Relaxed crystal structures

PdGeTe4 (P2/m), relaxed in rev-vdW-DF2:
{"group": "P2/m", "cell": {"a": 5.324, "b": 4.127, "c": 7.086, "beta": 90.2}, "sites": [["Pd", "1a", 0, 0, 0], ["Ge", "1f", 0, 0.5, 0.5], ["Te", "2m", 0.2915, 0, 0.6839], ["Te", "2n", 0.2753, 0.5, 0.1526]]}

WRu4Ga3 (R-3m), relaxed in rev-vdW-DF2:
{"group": "R-3m", "cell": {"a": 4.309, "c": 20.901}, "sites": [["W", "3a", 0, 0, 0], ["Ru", "6c", 0, 0, 0.1241], ["Ru", "6c", 0, 0, 0.3744], ["Ga", "3b", 0, 0, 0.5], ["Ga", "6c", 0, 0, 0.2497]]}

Pd2PtAg (Cmmm), relaxed in rev-vdW-DF2:
{"group": "Cmmm", "cell": {"a": 5.626, "b": 7.946, "c": 2.772}, "sites": [["Pd", "4e", 0.25, 0.25, 0], ["Pt", "2c", 0.5, 0, 0.5], ["Ag", "2d", 0, 0, 0.5]]}

Ti2Zn (I4/mmm), relaxed in rev-vdW-DF2:
{"group": "I4/mmm", "cell": {"a": 2.981, "c": 10.785}, "sites": [["Ti", "4e", 0, 0, 0.3358], ["Zn", "2a", 0, 0, 0]]}

YHfGa6 (P4/mmm), relaxed in rev-vdW-DF2:
{"group": "P4/mmm", "cell": {"a": 4.171, "c": 8.36}, "sites": [["Y", "1a", 0, 0, 0], ["Hf", "1b", 0, 0, 0.5], ["Ga", "1c", 0.5, 0.5, 0], ["Ga", "1d", 0.5, 0.5, 0.5], ["Ga", "4i", 0, 0.5, 0.2591]]}

Pt7Sb (Fm-3m), relaxed in rev-vdW-DF2:
{"group": "Fm-3m", "cell": {"a": 8.012}, "sites": [["Pt", "4a", 0, 0, 0], ["Pt", "24d", 0, 0.25, 0.25], ["Sb", "4b", 0.5, 0.5, 0.5]]}

Pt6AuSb (Fm-3m), relaxed in rev-vdW-DF2:
{"group": "Fm-3m", "cell": {"a": 8.053}, "sites": [["Au", "4a", 0, 0, 0], ["Pt", "24d", 0, 0.25, 0.25], ["Sb", "4b", 0.5, 0.5, 0.5]]}

Pd2PtAg (R-3m), relaxed in rev-vdW-DF2:
{"group": "R-3m", "cell": {"a": 2.782, "c": 27.789}, "sites": [["Pt", "3a", 0, 0, 0], ["Ag", "3b", 0, 0, 0.5], ["Pd", "6c", 0, 0, 0.2508]]}

WRu4Ga3 (Im-3m), relaxed in rev-vdW-DF2:
{"group": "Im-3m", "cell": {"a": 6.071}, "sites": [["W", "2a", 0, 0, 0], ["Ga", "6b", 0, 0.5, 0.5], ["Ru", "8c", 0.25, 0.25, 0.25]]}

Pd2PtAg (Pmmm), relaxed in rev-vdW-DF2:
{"group": "Pmmm", "cell": {"a": 5.621, "b": 3.984, "c": 2.78}, "sites": [["Ag", "1a", 0, 0, 0], ["Pt", "1b", 0.5, 0, 0], ["Pd", "2l", 0.2571, 0.5, 0.5]]}
